Relaxed surfaces of NbPd2 (Immm)

Miller indices refer to the conventional cell with roughly a = 2.9 Å, b = 3.9 Å, c = 8.5 Å. A slab's termination, or an adsorbate's site, needn't be the most stable one. Unless it was free, the lattice is the bulk crystal's, which may come from another functional.

A (001) slab (4 Nb and 8 Pd atoms), relaxed in r2SCAN:
12
Lattice="2.8274 0 0 0 3.93 0 0 0 30.1946" pbc="T T F"
Pd 0 0 7.436
Nb 1.414 1.965 8.823
Pd 0 0 10.217
Pd 1.414 1.965 11.593
Nb 0 0 12.995
Pd 1.414 1.965 14.39
Pd 0 0 15.805
Nb 1.414 1.965 17.2
Pd 0 0 18.602
Pd 1.414 1.965 19.978
Nb 0 0 21.372
Pd 1.414 1.965 22.759

A (110) slab (7 Nb and 14 Pd atoms), relaxed in r2SCAN:
21
Lattice="4.8414 0 0 -2.4207 4.2052 0 0 0 28.5507" pbc="T T F"
Pd 2.449 1.395 7.41
Pd 0.029 2.81 7.41
Nb 0.066 0 7.509
Nb 3.175 0 9.652
Pd 0.741 1.398 9.685
Pd 3.162 2.807 9.685
Nb 1.554 0 11.969
Pd 3.954 1.398 11.988
Pd 1.533 2.807 11.988
Nb 4.729 0 14.275
Pd 2.308 1.399 14.275
Pd -0.112 2.806 14.275
Nb 3.063 0 16.582
Pd 0.663 1.398 16.563
Pd 3.084 2.807 16.563
Nb 1.442 0 18.899
Pd 3.875 1.398 18.865
Pd 1.455 2.807 18.865
Nb 4.551 0 21.042
Pd 2.167 1.395 21.14
Pd -0.253 2.81 21.14

A (013) slab (7 Nb and 14 Pd atoms), relaxed in r2SCAN:
21
Lattice="2.8274 0 0 1.4137 7.2411 0 0 0 28.4772" pbc="T T F"
Pd 2.827 1.559 7.378
Pd 1.414 3.986 7.354
Nb 2.827 6.385 7.549
Nb 1.414 2.357 9.637
Pd 2.827 4.756 9.659
Pd 1.414 7.18 9.728
Pd 2.827 3.148 11.931
Pd 1.414 0.747 11.976
Nb 1.414 5.558 11.963
Nb 2.827 1.515 14.239
Pd 1.414 3.922 14.23
Pd 2.827 6.348 14.247
Pd 1.414 2.283 16.501
Nb 2.827 4.712 16.514
Pd 1.414 7.123 16.546
Pd 2.827 3.09 18.749
Nb 1.414 0.672 18.841
Pd 1.414 5.515 18.818
Nb 1.414 3.885 20.928
Pd 2.827 1.47 21.099
Pd 2.827 6.285 21.123

A (015) slab (10 Nb and 20 Pd atoms), relaxed in r2SCAN:
30
Lattice="2.8274 0 0 1.4137 10.687 0 0 0 29.7243" pbc="T T F"
Pd 1.414 9.582 7.457
Nb 2.827 7.267 8.096
Pd 1.414 4.875 8.379
Pd 2.827 2.488 8.883
Nb 1.414 0.143 9.485
Pd 1.414 8.481 10.067
Pd 2.827 6.092 10.477
Nb 1.414 3.742 10.942
Pd 2.827 1.407 11.509
Pd 2.827 9.765 12.061
Nb 1.414 7.372 12.56
Pd 2.827 5.004 13.03
Pd 1.414 2.659 13.565
Nb 2.827 0.315 14.11
Pd 2.827 8.643 14.617
Pd 1.414 6.265 15.107
Nb 2.827 3.905 15.615
Pd 1.414 1.562 16.16
Pd 1.414 9.903 16.695
Nb 2.827 7.535 17.164
Pd 1.414 5.142 17.663
Pd 2.827 2.813 18.216
Nb 1.414 0.479 18.783
Pd 1.414 8.816 19.247
Pd 2.827 6.426 19.657
Nb 1.414 4.077 20.24
Pd 2.827 1.732 20.841
Pd 2.827 10.032 21.345
Nb 1.414 7.64 21.628
Pd 2.827 5.325 22.267
